Relaxed point defects in TlAl3Mo3O11 (P63mc)

Each is one defect in a periodic cell, named by the atoms that it adds and removes. Nearby atoms may have rearranged, and its site needn't be the most stable one. Unless it was free, the lattice is the bulk crystal's, which may come from another functional.

O in place of one Al atom (Al17Mo18O67Tl6, charge +3), loosely relaxed in r2SCAN:
108
Lattice="8.4106 4.8559 0 0 9.7117 0 0 0 13.9953" pbc="T T T"
Mo 4.37 2.556 0.025
Mo 5.657 4.719 0.021
Mo 1.572 7.372 0.015
Mo 4.1 7.409 0.013
Mo 2.821 9.56 0.045
Mo 6.888 12.241 0.029
O 2.8 1.659 1.1
O 1.438 4.086 1.098
O 0.029 6.479 1.106
O 5.655 6.515 1.064
O 0.007 1.613 1.228
O 4.201 4.11 1.228
O 7.057 4.079 1.247
O 2.839 6.456 1.218
O 1.377 8.932 1.233
O 4.251 8.944 1.245
O 6.978 8.95 1.222
O 5.617 11.31 1.229
Al 0.014 0.016 2.322
Al 2.816 4.885 2.285
Al 5.611 9.743 2.326
O 1.266 0.754 3.537
O 2.792 3.413 3.495
O 1.53 5.597 3.503
O 4.071 5.61 3.536
O 7.15 5.618 3.534
O 0.005 8.266 3.539
O 5.624 8.269 3.538
O 4.343 10.47 3.536
O 6.879 10.464 3.542
Tl 5.617 3.269 3.578
Tl 2.808 8.116 3.573
Tl 8.405 8.105 3.555
Al 2.803 1.638 3.657
Al 0.001 6.494 3.674
Al 5.609 6.497 3.673
Al 0.008 0.025 4.846
Al 2.811 4.887 4.829
Al 5.617 9.74 4.845
O 2.789 1.658 5.531
O 5.635 6.512 5.543
O 0.011 6.49 5.551
O 0.003 1.625 5.913
O 1.431 4.094 5.901
O 4.185 4.106 5.908
O 7.044 4.079 5.906
O 2.817 6.462 5.921
O 1.372 8.929 5.913
O 4.234 8.948 5.901
O 6.99 8.948 5.923
O 5.607 11.324 5.909
Mo 1.539 2.381 6.988
Mo 4.068 2.393 6.966
Mo 0.012 5.032 6.985
Mo 5.648 5.035 6.971
Mo 1.279 7.207 7.002
Mo 6.884 7.237 7.007
Mo 4.36 7.258 6.966
Mo 2.776 9.898 6.97
Mo 7.144 12.059 6.995
O 5.614 3.261 8.04
O 2.806 8.124 8.048
O 0.017 3.278 8.061
O 1.363 0.807 8.207
O 2.838 3.314 8.206
O 1.459 5.661 8.247
O 4.242 5.706 8.212
O 7.057 5.658 8.216
O 0.001 8.121 8.188
O 5.59 8.162 8.226
O 6.969 10.515 8.227
O 4.191 10.551 8.182
Al 2.958 4.926 9.221
Al 5.457 9.828 9.241
Al 8.402 14.451 9.246
Tl 8.409 9.228 10.337
Tl 2.728 1.676 10.521
O 1.919 4.209 10.54
O 7.129 4.159 10.532
O 4.273 4.319 10.536
O 3.049 6.415 10.533
Tl 5.371 6.495 10.538
O 1.201 8.946 10.549
O 4.219 9.029 10.524
O 6.504 9.113 10.535
O 5.44 11.244 10.535
O 0.077 1.269 10.571
O 7.447 7.036 10.55
Al 2.72 8.143 10.677
Al 5.666 12.951 10.67
Al 5.448 9.817 11.839
Al 2.92 4.928 11.908
Al 8.372 14.414 11.852
O 0.157 3.349 12.625
O 5.647 3.265 12.574
O 2.815 8.131 12.573
O 1.364 0.814 12.95
O 2.857 3.297 12.935
O 1.459 5.691 12.909
O 4.259 5.707 12.914
O 7.074 5.662 12.932
O 5.616 8.155 12.902
O 6.973 10.5 12.903
O 0.006 8.097 12.958
O 4.197 10.55 12.958
Mo 1.3 2.442 13.983
Mo 7.173 7.401 13.99
Mo 8.34 9.658 13.984

O in place of one Al atom (Al17Mo18O67Tl6, charge -1), loosely relaxed in r2SCAN:
108
Lattice="8.4106 4.8559 0 0 9.7117 0 0 0 13.9953" pbc="T T T"
Mo 1.265 2.524 0.022
Mo 4.355 2.516 0.024
Mo 0.015 4.693 0.029
Mo 5.635 4.704 0.019
Mo 1.55 7.364 0.03
Mo 4.08 7.388 0.016
Mo 2.796 9.566 0.02
Mo 6.878 12.212 0.028
O 0.011 6.491 1.137
O 5.609 6.483 1.091
O 2.824 11.333 1.119
O 0.002 1.583 1.224
O 1.455 4.075 1.244
O 4.19 4.085 1.232
O 7.051 4.075 1.242
O 2.825 6.449 1.24
O 1.378 8.926 1.249
O 4.242 8.932 1.238
O 6.973 8.926 1.227
O 5.611 11.304 1.253
Al 0.008 0.009 2.301
Al 2.824 4.866 2.301
Al 5.613 9.715 2.3
O 1.276 0.74 3.529
O 2.823 3.4 3.529
O 1.553 5.594 3.527
O 4.087 5.593 3.535
O 7.154 5.596 3.53
O 0.009 8.257 3.531
O 5.616 8.252 3.53
O 4.349 10.444 3.532
O 6.885 10.444 3.526
Al 2.814 1.625 3.618
Tl 0.009 3.244 3.563
Al 0.011 6.479 3.602
Al 5.619 6.481 3.635
Tl 2.811 8.099 3.556
Tl 5.618 12.952 3.558
Al 2.819 4.86 4.826
Al 0.011 9.715 4.827
Al 5.618 9.712 4.825
O 2.811 1.622 5.522
O 0.013 6.47 5.513
O 5.628 6.484 5.531
O 0.009 1.588 5.9
O 1.448 4.063 5.889
O 4.188 4.074 5.908
O 7.048 4.068 5.894
O 2.824 6.441 5.897
O 1.377 8.921 5.901
O 4.245 8.919 5.897
O 6.983 8.918 5.901
O 5.613 11.298 5.889
Mo 1.551 2.352 6.973
Mo 0.013 5.015 6.97
Mo 5.631 5.018 6.973
Mo 1.273 7.194 6.969
Mo 4.361 7.215 6.97
Mo 6.884 7.211 6.993
Mo 2.801 9.878 6.975
Mo 7.16 12.045 6.965
Mo 4.075 12.061 6.972
O 0.02 3.245 7.964
O 2.806 8.097 8.032
O 5.622 12.948 8.028
O 2.834 3.28 8.205
O 7.063 5.628 8.197
O 1.46 5.652 8.201
O 4.201 5.66 8.204
O 0.008 8.09 8.2
O 5.606 8.135 8.215
O 1.368 10.493 8.199
O 4.231 10.506 8.187
O 6.979 10.509 8.193
Al 2.878 4.884 9.285
Al 5.539 9.772 9.307
Al 8.4 14.444 9.26
O 0.075 1.287 10.539
Tl 2.588 1.855 10.544
O 7.142 4.135 10.54
O 4.257 4.307 10.532
Tl 0.018 5.879 10.532
O 3.031 6.437 10.519
O 7.472 7.098 10.47
O 1.214 8.967 10.546
O 4.253 9.002 10.526
O 5.431 11.251 10.528
O 1.782 4.248 10.565
Tl 5.392 6.599 10.562
O 6.694 9.189 10.564
Al 2.736 8.17 10.696
Al 5.65 12.96 10.688
Al 5.551 9.772 11.832
Al 2.861 4.874 11.863
Al 8.395 14.466 11.87
O 0.033 3.263 12.621
O 2.791 8.109 12.568
O 5.627 12.951 12.572
O 2.842 3.284 12.945
O 7.049 5.638 12.923
O 4.212 5.675 12.917
O 5.591 8.134 12.915
O 1.37 10.492 12.943
O 1.469 5.666 12.953
O 0.008 8.102 12.956
O 4.227 10.518 12.954
O 6.973 10.524 12.958
Mo 7.166 7.381 13.992

O in place of one Al atom (Al17Mo18O67Tl6, charge -3), loosely relaxed in r2SCAN:
108
Lattice="8.4106 4.8559 0 0 9.7117 0 0 0 13.9953" pbc="T T T"
O 2.822 1.631 0.983
O 0.007 6.487 0.989
O 5.621 6.477 0.989
O 6.959 4.019 1.132
O 4.171 4.065 1.145
O 5.605 11.293 1.149
O 0.015 1.716 1.169
O 1.45 4.095 1.166
O 2.834 6.435 1.165
O 1.492 8.869 1.167
O 4.271 8.921 1.167
O 6.989 8.95 1.162
Al 2.816 4.867 2.257
Al 5.624 9.717 2.257
Tl 5.773 3.335 3.162
Tl 0.011 3.054 3.383
Tl 2.657 8.197 3.385
O 2.845 3.424 3.522
O 1.548 5.563 3.516
O 4.054 5.6 3.522
O 5.593 8.271 3.517
O 6.878 10.422 3.523
O 4.387 10.463 3.52
O 7.021 5.653 3.612
O 1.432 10.537 3.597
O 8.408 12.965 3.613
Al 2.909 1.68 3.703
Al 0.008 6.398 3.679
Al 5.544 6.52 3.679
Al 0.045 9.736 4.275
Al 2.805 4.861 4.81
Al 5.613 9.711 4.81
O 2.843 1.642 5.567
O 0.02 6.444 5.552
O 5.592 6.506 5.551
O 6.361 13.377 5.583
O 0.03 1.75 5.911
O 1.425 4.088 5.923
O 2.824 6.439 5.917
O 1.525 8.868 5.913
O 4.252 8.903 5.924
O 6.984 8.941 5.923
O 4.054 4.081 5.994
O 7.549 4.365 6.009
O 5.561 11.185 5.99
Mo 1.542 2.354 6.995
Mo 4.076 2.354 7.001
Mo 0.017 5.019 6.986
Mo 5.623 5.027 6.98
Mo 1.295 7.208 6.985
Mo 4.358 7.217 6.984
Mo 6.888 7.232 6.986
Mo 2.807 9.869 6.993
Mo 7.166 12.071 6.981
O 0.003 3.251 8.114
O 5.642 3.258 8.101
O 2.818 8.088 8.106
O 1.358 0.784 8.197
O 2.802 3.263 8.242
O 1.459 5.641 8.202
O 4.218 5.648 8.209
O 7.044 5.69 8.223
O 0.039 8.111 8.226
O 5.616 8.155 8.205
O 4.225 10.505 8.239
O 6.997 10.54 8.206
Al 0.009 0.005 9.267
Al 2.82 4.851 9.262
Al 5.609 9.73 9.261
O 0.018 1.471 10.488
O 1.55 4.136 10.49
O 4.086 4.135 10.477
O 7.162 4.135 10.479
O 2.818 6.325 10.474
Tl 0.021 6.481 10.547
Tl 5.624 6.487 10.547
O 1.285 8.992 10.489
O 4.356 8.986 10.49
O 6.887 8.991 10.472
O 5.622 11.183 10.477
Tl 2.817 11.337 10.548
Al 0.014 3.247 10.577
Al 5.624 3.247 10.56
Al 2.82 8.099 10.586
Al 0.022 0.013 11.804
Al 2.812 4.866 11.797
Al 5.62 9.715 11.797
O 5.616 3.244 12.439
O 0.012 3.249 12.465
O 2.82 8.099 12.469
O 2.829 3.284 12.831
O 1.443 5.642 12.845
O 4.177 5.676 12.829
O 7.057 5.661 12.842
O 0.02 8.133 12.84
O 5.605 8.137 12.841
O 4.26 10.518 12.836
O 7.003 10.492 12.829
O 1.391 0.804 12.854
Mo 1.253 2.526 13.94
Mo 4.349 2.51 13.9
Mo 0.015 4.716 13.919
Mo 5.627 4.681 13.916
Mo 1.57 7.392 13.944
Mo 4.09 7.367 13.921
Mo 7.187 7.374 13.941
Mo 2.815 9.538 13.943
Mo 6.863 12.246 13.916

O in place of one Al atom (Al17Mo18O67Tl6, charge -5), relaxed in r2SCAN:
108
Lattice="8.4106 4.8559 0 0 9.7117 0 0 0 13.9953" pbc="T T T"
O 2.811 1.628 0.974
O 5.584 6.489 0.977
O 8.406 11.317 0.974
O 1.373 8.92 1.141
O 0 1.587 1.171
O 1.423 4.062 1.206
O 4.167 4.079 1.203
O 7.03 4.061 1.169
O 2.798 6.436 1.178
O 4.231 8.927 1.177
O 6.963 8.921 1.205
O 5.604 11.298 1.202
Al 2.798 4.841 2.282
Al 5.619 9.724 2.283
Al 8.408 4.861 2.488
O 7.003 5.668 3.293
O 0.016 8.092 3.287
Tl 2.724 8.14 3.27
O 1.412 10.508 3.29
O 2.83 3.41 3.54
O 1.538 5.566 3.537
O 4.041 5.605 3.54
O 5.577 8.266 3.539
O 6.872 10.413 3.541
O 4.36 10.453 3.536
Tl 5.788 3.344 3.587
Tl 8.408 7.886 3.588
Al 2.849 1.647 3.669
Al 5.558 6.503 3.679
Al 8.409 11.279 3.669
Al 2.794 4.855 4.839
Al 5.604 9.72 4.84
O 2.748 1.634 5.546
O 8.37 11.37 5.547
O 5.627 6.464 5.551
O 1.901 8.612 5.567
O 1.424 4.115 5.936
O 5.56 11.274 5.936
O 6.817 3.954 6.003
O 4.128 4.056 5.959
O 2.834 6.361 5.969
O 8.393 6.686 6.007
O 4.317 8.932 5.966
O 6.963 8.964 5.959
O 0.867 9.21 6.311
Mo 1.509 2.388 7.04
Mo 4.035 2.358 7.004
Mo 5.593 5.019 7.032
Mo 1.233 7.243 6.999
Mo 4.322 7.216 6.98
Mo 6.86 7.213 7.035
Mo 2.756 9.878 6.998
Mo 8.386 9.894 7.005
Mo 7.096 12.066 7.039
O 2.768 8.114 8.114
O 5.566 3.238 8.208
O 1.412 5.7 8.229
O 8.39 8.129 8.215
O 4.182 10.495 8.227
O 1.392 0.864 8.328
O 2.791 3.313 8.255
O 7.036 5.648 8.263
O 4.167 5.681 8.263
O 5.575 8.119 8.262
O 6.936 10.495 8.254
O 8.357 12.93 8.328
Al 2.79 4.891 9.262
Al 8.405 4.858 9.276
Al 5.57 9.705 9.262
Al 5.587 3.246 10.509
O 1.521 4.146 10.496
O 4.052 4.147 10.51
O 7.127 4.138 10.514
O 2.78 6.335 10.506
O 8.39 6.325 10.514
Al 8.393 8.106 10.498
O 1.25 8.989 10.513
O 4.315 8.991 10.505
O 6.845 8.984 10.509
O 5.58 11.177 10.495
Tl 2.785 1.64 10.556
Tl 5.597 6.481 10.558
Al 2.784 8.104 10.588
Tl 8.382 11.335 10.557
Al 2.791 4.859 11.807
Al 8.39 4.866 11.811
Al 5.597 9.72 11.807
O 5.599 3.242 12.475
O 2.792 8.099 12.473
O 8.402 8.096 12.474
O 1.365 0.794 12.845
O 4.157 5.662 12.849
O 5.584 8.136 12.85
O 8.4 12.988 12.847
O 2.8 3.287 12.86
O 1.428 5.64 12.86
O 7.029 5.651 12.858
O 4.238 10.508 12.856
O 6.964 10.498 12.856
Mo 1.243 2.518 13.94
Mo 4.346 2.525 13.941
Mo 5.605 4.689 13.944
Mo 1.531 7.366 13.927
Mo 4.055 7.371 13.926
Mo 7.152 7.369 13.944
Mo 8.397 9.537 13.941
Mo 2.795 9.555 13.928
Mo 6.851 12.229 13.941

O in place of one Al atom (Al17Mo18O67Tl6, charge -2, atomic moments summing to 0.9 μB), loosely relaxed in r2SCAN:
108
Lattice="8.4106 4.8559 0 0 9.7117 0 0 0 13.9953" pbc="T T T"
Mo 1.266 2.527 0.03
Mo 4.351 2.53 0.025
Mo 0.008 4.694 0.039
Mo 5.628 4.707 0.013
Mo 1.551 7.363 0.035
Mo 4.079 7.382 0.013
Mo 7.172 7.389 0.005
Mo 2.795 9.565 0.027
Mo 6.876 12.214 0.03
O 0.008 6.493 1.147
O 5.611 6.483 1.096
O 2.825 11.336 1.13
O 0.002 1.584 1.232
O 4.191 4.088 1.245
O 7.049 4.079 1.242
O 4.24 8.931 1.245
O 6.97 8.929 1.241
O 1.452 4.077 1.251
O 2.823 6.45 1.25
O 1.375 8.925 1.255
O 5.607 11.309 1.255
Al 0.004 0.01 2.299
Al 2.822 4.869 2.302
Al 5.608 9.718 2.299
O 1.272 0.741 3.526
O 2.819 3.401 3.526
O 1.549 5.595 3.525
O 4.084 5.595 3.534
O 7.15 5.597 3.528
O 0.004 8.258 3.528
O 5.612 8.253 3.528
O 4.345 10.446 3.53
O 6.879 10.445 3.524
Al 2.81 1.626 3.608
Tl 0.005 3.244 3.571
Tl 5.616 3.243 3.566
Al 0.006 6.481 3.597
Al 5.616 6.483 3.637
Tl 2.807 8.1 3.566
Al 0.006 0.004 4.831
Al 2.816 4.86 4.829
Al 5.611 9.713 4.828
O 2.807 1.624 5.512
O 0.005 6.474 5.502
O 5.621 6.482 5.528
O 0.007 1.586 5.889
O 1.446 4.061 5.876
O 4.185 4.074 5.9
O 7.046 4.07 5.89
O 2.817 6.439 5.888
O 1.372 8.922 5.893
O 4.24 8.921 5.888
O 6.974 8.917 5.892
O 5.606 11.298 5.881
Mo 1.547 2.354 6.962
Mo 4.068 2.352 6.966
Mo 0.008 5.019 6.955
Mo 5.63 5.024 6.978
Mo 1.267 7.185 6.963
Mo 4.355 7.211 6.97
Mo 6.878 7.206 6.984
Mo 2.803 9.879 6.964
Mo 7.155 12.046 6.96
O 0.015 3.249 7.949
O 2.801 8.097 8.019
O 5.616 12.95 8.023
O 2.823 3.282 8.199
O 1.443 5.647 8.204
O 7.064 5.634 8.214
O 4.198 5.661 8.204
O 0.004 8.077 8.204
O 5.601 8.133 8.217
O 1.372 10.487 8.191
O 4.227 10.513 8.185
O 6.98 10.51 8.199
Al 2.87 4.898 9.313
Al 0.01 9.567 9.269
Al 5.522 9.785 9.321
O 7.718 7.164 10.44
O 0.193 1.235 10.54
Tl 2.631 1.857 10.528
O 7.145 4.138 10.545
O 4.2 4.244 10.539
O 2.924 6.399 10.535
Tl 5.555 6.667 10.513
O 4.217 9.047 10.533
Tl 8.406 10.694 10.499
O 5.447 11.275 10.528
O 1.745 4.22 10.568
O 1.22 8.903 10.551
O 6.647 9.172 10.574
Al 5.637 3.272 10.688
Al 2.754 8.123 10.698
Al 2.858 4.895 11.829
Al 5.532 9.782 11.826
Al 0.002 9.594 11.863
O 0.035 3.27 12.627
O 2.795 8.107 12.578
O 5.627 12.956 12.574
O 7.06 5.644 12.923
O 4.201 5.669 12.941
O 5.594 8.147 12.936
O 2.833 3.293 12.955
O 1.46 5.663 12.965
O 0.007 8.099 12.963
O 1.372 10.489 12.955
O 4.223 10.526 12.964
O 6.969 10.524 12.965

O in place of one Al atom (Al17Mo18O67Tl6, charge -4, atomic moments summing to 0.9 μB), loosely relaxed in r2SCAN:
108
Lattice="8.4106 4.8559 0 0 9.7117 0 0 0 13.9953" pbc="T T T"
O 2.823 1.63 0.981
O 0.009 6.489 0.985
O 5.624 6.475 0.985
O 6.953 4.015 1.126
O 4.175 4.065 1.144
O 5.607 11.298 1.146
O 0.016 1.721 1.165
O 1.449 4.095 1.165
O 2.835 6.437 1.164
O 1.494 8.868 1.165
O 4.27 8.921 1.166
O 6.991 8.951 1.162
Al 2.818 4.869 2.259
Al 5.626 9.72 2.259
Tl 5.802 3.352 3.176
Tl 0.014 3.05 3.397
Tl 2.655 8.204 3.401
O 2.85 3.427 3.516
O 1.55 5.568 3.512
O 4.061 5.603 3.515
O 5.598 8.272 3.512
O 6.883 10.429 3.515
O 4.391 10.469 3.514
O 1.436 0.829 3.593
O 7.035 5.656 3.623
O 0.005 8.122 3.626
Al 2.913 1.684 3.709
Al 0.012 6.407 3.695
Al 5.553 6.52 3.696
Al 0.063 0.037 4.331
Al 2.806 4.863 4.819
Al 5.616 9.712 4.82
O 5.584 6.501 5.549
O 2.848 1.645 5.562
O 6.35 3.666 5.599
O 0.012 6.439 5.55
O 0.052 1.724 5.899
O 1.426 4.087 5.911
O 2.822 6.439 5.91
O 1.516 8.898 5.902
O 4.254 8.911 5.911
O 6.987 8.941 5.91
O 4.051 4.082 5.988
O 7.548 4.361 6.008
O 5.563 11.184 5.985
Mo 1.534 2.35 6.988
Mo 4.078 2.355 7.005
Mo 0.013 5.014 6.987
Mo 5.616 5.025 6.99
Mo 1.29 7.2 6.983
Mo 4.354 7.214 6.986
Mo 6.878 7.226 6.986
Mo 2.806 9.865 6.986
Mo 7.159 12.064 6.989
O 0.001 3.243 8.117
O 5.632 3.251 8.133
O 2.811 8.089 8.109
O 2.795 3.263 8.245
O 1.448 5.628 8.22
O 4.214 5.649 8.232
O 7.04 5.679 8.245
O 0.031 8.113 8.244
O 5.604 8.156 8.226
O 1.372 10.502 8.209
O 4.224 10.503 8.243
O 7 10.532 8.223
Al 2.816 4.85 9.249
Al 5.607 9.724 9.249
Al 0.004 9.713 9.25
O 0.02 1.469 10.49
Tl 2.815 1.625 10.528
Al 5.622 3.245 10.531
O 1.548 4.132 10.494
O 4.08 4.132 10.48
O 2.813 6.323 10.477
Tl 0.019 6.482 10.526
Tl 5.623 6.487 10.524
O 1.283 8.992 10.491
O 4.351 8.988 10.494
O 6.884 8.989 10.477
O 5.619 11.179 10.478
O 7.163 13.846 10.488
Al 0.011 3.245 10.558
Al 2.818 8.098 10.564
Al 0.021 0.012 11.793
Al 2.811 4.865 11.787
Al 5.619 9.715 11.787
O 5.615 3.242 12.436
O 0.013 3.249 12.463
O 2.822 8.098 12.464
O 2.83 3.287 12.831
O 1.443 5.638 12.847
O 4.171 5.676 12.828
O 7.063 5.661 12.847
O 0.023 8.139 12.842
O 5.604 8.14 12.843
O 4.263 10.517 12.836
O 7.001 10.487 12.828
O 1.389 0.802 12.854
Mo 1.258 2.525 13.935
Mo 4.345 2.51 13.894
Mo 0.014 4.72 13.916
Mo 5.622 4.685 13.905
Mo 1.571 7.392 13.938
Mo 4.095 7.365 13.916
Mo 7.185 7.377 13.936
Mo 2.815 9.538 13.937
Mo 6.868 12.24 13.904

O in place of one Tl atom (Al18Mo18O67Tl5, charge -1), loosely relaxed in r2SCAN:
108
Lattice="8.4106 4.8559 0 0 9.7117 0 0 0 13.9953" pbc="T T T"
Mo 1.259 2.513 0.012
Mo 0.005 4.695 0.03
Mo 7.152 7.374 0.025
O 2.807 11.33 1.048
O 5.605 6.469 1.065
O 8.406 11.34 1.073
O 0.002 1.564 1.207
O 1.497 4.078 1.171
O 4.203 4.052 1.194
O 2.814 6.428 1.206
O 1.37 8.918 1.209
O 4.226 8.914 1.203
O 6.957 8.943 1.214
O 5.587 11.295 1.189
O 7.037 13.771 1.202
Al 2.889 4.81 2.27
Al 8.398 4.861 2.303
Al 5.555 9.718 2.307
O 0.449 4.746 3.447
O 1.231 0.712 3.538
Tl 5.592 3.252 3.522
O 2.839 3.403 3.533
O 1.704 5.605 3.541
O 4.116 5.595 3.527
O 7.141 5.571 3.529
Tl 2.781 8.133 3.53
O 5.593 8.272 3.534
O 4.193 10.4 3.514
O 8.385 13.05 3.514
Al 5.656 6.514 3.645
O 6.615 10.587 3.556
Al 8.244 11.255 3.636
Al 2.715 1.649 3.66
Al 2.874 4.804 4.85
Al 8.393 4.875 4.811
Al 5.56 9.709 4.817
O 5.609 6.472 5.542
O 8.399 11.33 5.525
O 2.795 1.625 5.552
O 1.467 4.07 5.943
O 4.198 4.052 5.936
O 7.033 4.061 5.917
O 2.813 6.428 5.918
O 8.406 6.437 5.93
O 1.361 8.92 5.916
O 4.214 8.914 5.921
O 6.954 8.932 5.927
O 5.582 11.293 5.943
Mo 1.532 2.355 6.979
Mo 5.62 5.017 7.002
Mo 1.258 7.198 6.977
Mo 4.344 7.2 6.99
Mo 6.873 7.218 6.97
Mo 2.785 9.87 6.995
Mo 8.407 9.863 6.956
Mo 4.063 12.054 7.01
Mo 7.144 12.054 6.989
O 2.796 8.086 8.076
O 8.407 8.1 8.058
O 5.611 12.946 8.103
O 1.361 0.794 8.219
O 2.797 3.269 8.227
O 1.424 5.646 8.206
O 4.176 5.646 8.217
O 7.045 5.659 8.216
O 0 8.125 8.208
O 5.607 8.128 8.215
O 4.225 10.493 8.221
O 6.985 10.498 8.21
Al 0 0.002 9.284
Al 2.794 4.855 9.282
Al 5.612 9.705 9.283
O 0.002 1.467 10.534
O 1.531 4.125 10.531
O 4.068 4.123 10.517
O 7.147 4.128 10.518
O 2.799 6.316 10.52
Tl 0.001 6.472 10.532
Tl 5.607 6.472 10.538
O 1.268 8.981 10.522
O 4.345 8.973 10.524
O 6.877 8.975 10.531
O 5.611 11.168 10.518
Tl 2.806 11.329 10.539
Al 2.804 8.091 10.629
Al 5.609 12.946 10.604
Al 0.001 3.236 10.67
Al 0.002 0.004 11.826
Al 2.799 4.853 11.825
Al 5.615 9.705 11.826
O 2.801 8.087 12.524
O 5.616 12.946 12.507
O 8.407 8.101 12.561
O 1.378 0.797 12.902
O 2.805 3.26 12.89
O 4.178 5.644 12.896
O 1.426 5.652 12.906
O 7.043 5.656 12.906
O 0.005 8.128 12.903
O 5.611 8.117 12.91
O 4.24 10.493 12.896
O 6.993 10.502 12.906
Mo 5.623 4.692 13.962
Mo 1.543 7.358 13.984
Mo 4.064 7.36 13.978
Mo 2.798 9.548 13.975
Mo 4.348 12.214 13.955
Mo 6.869 12.217 13.971

O in place of one Tl atom (Al18Mo18O67Tl5, charge -3), loosely relaxed in r2SCAN:
108
Lattice="8.4106 4.8559 0 0 9.7117 0 0 0 13.9953" pbc="T T T"
Mo 1.243 2.522 0.009
Mo 0.001 4.677 0.013
Mo 7.163 7.374 0.014
O 2.803 1.619 1.059
O 5.604 6.475 1.062
O 8.408 11.333 1.059
O -0.001 1.584 1.227
O 1.43 4.065 1.228
O 4.176 4.07 1.208
O 2.806 6.442 1.211
O 1.366 8.917 1.208
O 4.231 8.923 1.213
O 6.974 8.924 1.223
O 5.602 11.299 1.213
O 7.038 13.773 1.214
Al 2.792 4.851 2.305
Al 8.409 4.871 2.306
Al 5.614 9.708 2.306
O 0.038 3.262 3.38
Tl 5.607 3.247 3.508
O 2.866 3.423 3.536
O 7.136 5.521 3.538
O 1.597 5.637 3.537
O 4.123 5.617 3.519
Tl 2.796 8.086 3.509
O 0 8.188 3.52
O 5.55 8.28 3.537
O 1.271 10.376 3.536
O 4.286 10.475 3.52
O 6.813 10.484 3.537
Al 2.723 1.665 3.631
Al 5.683 6.521 3.632
Al 8.408 11.238 3.631
Al -0.001 0.008 4.805
Al 2.794 4.852 4.805
Al 5.615 9.707 4.805
O 2.79 1.626 5.529
O 0 6.457 5.529
O 5.62 6.482 5.534
O 0 1.567 5.936
O 1.444 4.073 5.935
O 4.171 4.072 5.92
O 2.807 6.437 5.919
O 1.365 8.92 5.921
O 4.234 8.925 5.916
O 6.962 8.932 5.94
O 5.605 11.294 5.919
O 7.042 13.771 5.915
Mo 1.532 2.351 6.966
Mo 4.057 2.351 6.978
Mo 5.61 5.018 6.98
Mo 1.257 7.198 6.98
Mo 4.35 7.207 6.98
Mo 6.882 7.213 6.97
Mo 2.796 9.878 6.979
Mo 8.409 9.861 6.969
Mo 7.154 12.05 6.979
O 0.002 3.238 8.076
O 2.8 8.094 8.074
O 5.606 12.945 8.073
O 1.373 0.796 8.227
O 2.799 3.271 8.225
O 1.428 5.647 8.224
O 7.036 5.648 8.225
O 4.178 5.651 8.222
O 5.606 8.125 8.227
O 4.233 10.503 8.217
O 6.982 10.505 8.227
O 8.407 12.983 8.222
Al 2.8 4.856 9.27
Al 8.409 4.858 9.272
Al 5.607 9.711 9.271
Tl 2.803 1.62 10.538
O 1.535 4.125 10.527
O 4.069 4.125 10.516
O 7.143 4.126 10.519
O 2.802 6.319 10.517
O 8.409 6.321 10.526
Tl 0.001 6.474 10.539
Tl 5.607 6.477 10.54
O 1.266 8.981 10.517
O 4.339 8.983 10.518
O 6.874 8.981 10.524
O 5.605 11.175 10.517
Al 5.607 3.238 10.627
Al 2.804 8.093 10.626
Al 0 3.238 10.653
Al 2.8 4.856 11.831
Al 8.409 4.86 11.83
Al 5.609 9.711 11.831
O 5.606 3.239 12.511
O 2.803 8.094 12.511
O 8.408 8.095 12.532
O 2.81 3.273 12.896
O 7.036 5.643 12.899
O 1.436 5.654 12.9
O 4.175 5.65 12.892
O 5.599 8.126 12.892
O 1.376 10.5 12.895
O 4.24 10.501 12.901
O 6.977 10.514 12.892
O 8.409 12.986 12.893
Mo 4.345 2.516 13.974
Mo 5.613 4.692 13.974
Mo 1.547 7.361 13.973
Mo 4.063 7.373 13.973
Mo 2.798 9.546 13.974
Mo 6.859 12.221 13.973
